Relaxed structures: I4/mmm TiGa3(112) on Fm-3m Cu(110)

2 cells of TiGa3(112) on 6 of Cu(110), with [11-1] along [1-10]; the film is strained by +0.9% and −1.0% in the plane and +0.3% along its normal. The learned potential PET-MAD placed the film on the substrate, for up to three pairs of terminations. DFT then relaxed up to 6 Å on each side of the interface, with the rest of the substrate held and the rest of the film rigid, and the same atoms of each slab alone.

The interface (60 Cu, 36 Ga and 12 Ti atoms), relaxed in r2SCAN+rVV10:
108
Lattice="5.0479 0 0 0 10.7081 0 0 0 38.4" pbc="T T F"
Cu 1.266 1.783 6.963
Cu 3.789 1.783 6.963
Cu 1.266 5.352 6.963
Cu 3.789 5.352 6.963
Cu 1.266 8.921 6.963
Cu 3.789 8.921 6.963
Cu 0.004 3.568 8.099
Cu 2.528 3.568 8.099
Cu 0.004 7.137 8.099
Cu 2.528 7.137 8.099
Cu 0.004 10.706 8.099
Cu 2.528 10.706 8.099
Cu 1.267 1.785 9.396
Cu 3.791 1.785 9.396
Cu 1.267 5.354 9.396
Cu 3.791 5.354 9.396
Cu 1.267 8.924 9.396
Cu 3.791 8.924 9.396
Cu 0.001 0 10.631
Cu 2.525 0 10.631
Cu 0.001 3.569 10.631
Cu 2.525 3.569 10.631
Cu 0.001 7.139 10.631
Cu 2.525 7.139 10.631
Cu 1.262 1.785 11.869
Cu 3.786 1.785 11.869
Cu 1.262 5.354 11.869
Cu 3.786 5.354 11.869
Cu 1.262 8.924 11.869
Cu 3.786 8.924 11.869
Cu 2.521 0.008 13.127
Cu 5.043 0.011 13.134
Cu 0 3.57 13.131
Cu 2.52 3.57 13.14
Cu 2.521 7.131 13.127
Cu 5.043 7.128 13.134
Cu 1.256 1.8 14.394
Cu 3.777 1.801 14.393
Cu 1.256 5.339 14.394
Cu 3.777 5.338 14.393
Cu 1.256 8.924 14.354
Cu 3.782 8.924 14.378
Cu 2.509 0.025 15.615
Cu 5.041 0.024 15.635
Cu 2.509 7.115 15.615
Cu 5.041 7.115 15.635
Cu 2.519 3.57 15.684
Cu 5.036 3.57 15.654
Cu 1.24 8.924 16.819
Cu 3.753 8.924 16.854
Cu 1.254 1.789 16.95
Cu 3.776 1.783 16.969
Cu 1.254 5.351 16.95
Cu 3.776 5.357 16.969
Cu 5.042 3.57 18.133
Cu 2.485 7.178 18.082
Cu 5.016 7.202 18.114
Cu 5.016 10.646 18.113
Cu 2.485 10.67 18.082
Cu 2.536 3.57 18.216
Ga 3.708 8.925 19.613
Ga 1.229 2.03 19.69
Ga 1.229 5.112 19.689
Ti 3.715 0.931 20.148
Ti 3.715 6.211 20.149
Ga 3.958 3.571 20.232
Ga 1.211 7.609 20.188
Ga 1.211 10.24 20.188
Ti 2.395 8.925 22.248
Ga 2.305 0.903 22.335
Ga 4.927 2.225 22.335
Ti 2.36 3.571 22.324
Ga 4.927 4.918 22.335
Ga 2.305 6.239 22.336
Ga 4.835 7.6 22.35
Ga 4.835 10.251 22.35
Ti 0.983 0.9 24.616
Ga 3.517 2.233 24.585
Ga 1.01 3.571 24.622
Ga 3.517 4.91 24.585
Ti 0.983 6.243 24.617
Ga 3.5 7.57 24.612
Ga 0.988 8.925 24.574
Ga 3.5 10.281 24.612
Ga 4.659 0.895 26.871
Ga 2.135 2.238 26.872
Ti 4.659 3.572 26.871
Ga 2.134 4.905 26.871
Ga 4.659 6.249 26.871
Ga 2.135 7.592 26.872
Ti 4.659 8.926 26.871
Ga 2.134 10.259 26.871
Ga 0.75 2.226 29.135
Ga 3.324 3.569 29.085
Ga 0.752 4.914 29.132
Ga 0.75 7.58 29.135
Ga 3.324 8.923 29.085
Ga 0.752 10.268 29.132
Ti 3.244 0.893 29.211
Ti 3.244 6.247 29.211
Ti 1.938 3.565 31.247
Ti 1.938 8.92 31.247
Ga 4.38 2.304 31.411
Ga 4.38 4.838 31.406
Ga 4.38 7.659 31.411
Ga 4.38 10.192 31.406
Ga 1.633 0.888 31.535
Ga 1.633 6.242 31.535

The strained slab of I4/mmm TiGa3(112) alone (36 Ga and 12 Ti atoms), relaxed in r2SCAN+rVV10:
48
Lattice="5.0479 0 0 0 10.7081 0 0 0 25.6" pbc="T T F"
Ga 3.889 3.573 6.916
Ga 3.889 8.927 6.915
Ga 1.188 2.168 7.095
Ga 1.188 4.978 7.095
Ga 1.188 7.523 7.095
Ga 1.188 10.332 7.094
Ti 3.682 0.896 7.267
Ti 3.682 6.25 7.267
Ti 2.327 3.573 9.299
Ti 2.328 8.927 9.3
Ga 2.238 0.896 9.429
Ga 4.823 2.243 9.391
Ga 4.823 4.904 9.391
Ga 2.238 6.25 9.429
Ga 4.823 7.597 9.391
Ga 4.823 10.258 9.391
Ga 0.956 3.573 11.649
Ga 0.956 8.927 11.649
Ti 0.931 0.896 11.691
Ga 3.461 2.224 11.664
Ga 3.462 4.922 11.664
Ti 0.931 6.25 11.691
Ga 3.461 7.578 11.664
Ga 3.462 10.276 11.664
Ga 4.605 0.897 13.934
Ga 2.081 2.24 13.935
Ti 4.604 3.574 13.934
Ga 2.08 4.907 13.934
Ga 4.605 6.251 13.934
Ga 2.081 7.594 13.935
Ti 4.604 8.928 13.934
Ga 2.08 10.261 13.934
Ga 3.27 3.571 16.148
Ga 3.27 8.925 16.148
Ga 0.695 2.227 16.198
Ga 0.698 4.916 16.195
Ga 0.695 7.582 16.198
Ga 0.698 10.27 16.195
Ti 3.19 0.894 16.274
Ti 3.19 6.249 16.274
Ti 1.884 3.567 18.31
Ti 1.884 8.921 18.31
Ga 4.326 2.306 18.474
Ga 4.326 4.84 18.469
Ga 4.326 7.66 18.474
Ga 4.326 10.194 18.469
Ga 1.579 0.89 18.598
Ga 1.579 6.244 18.598
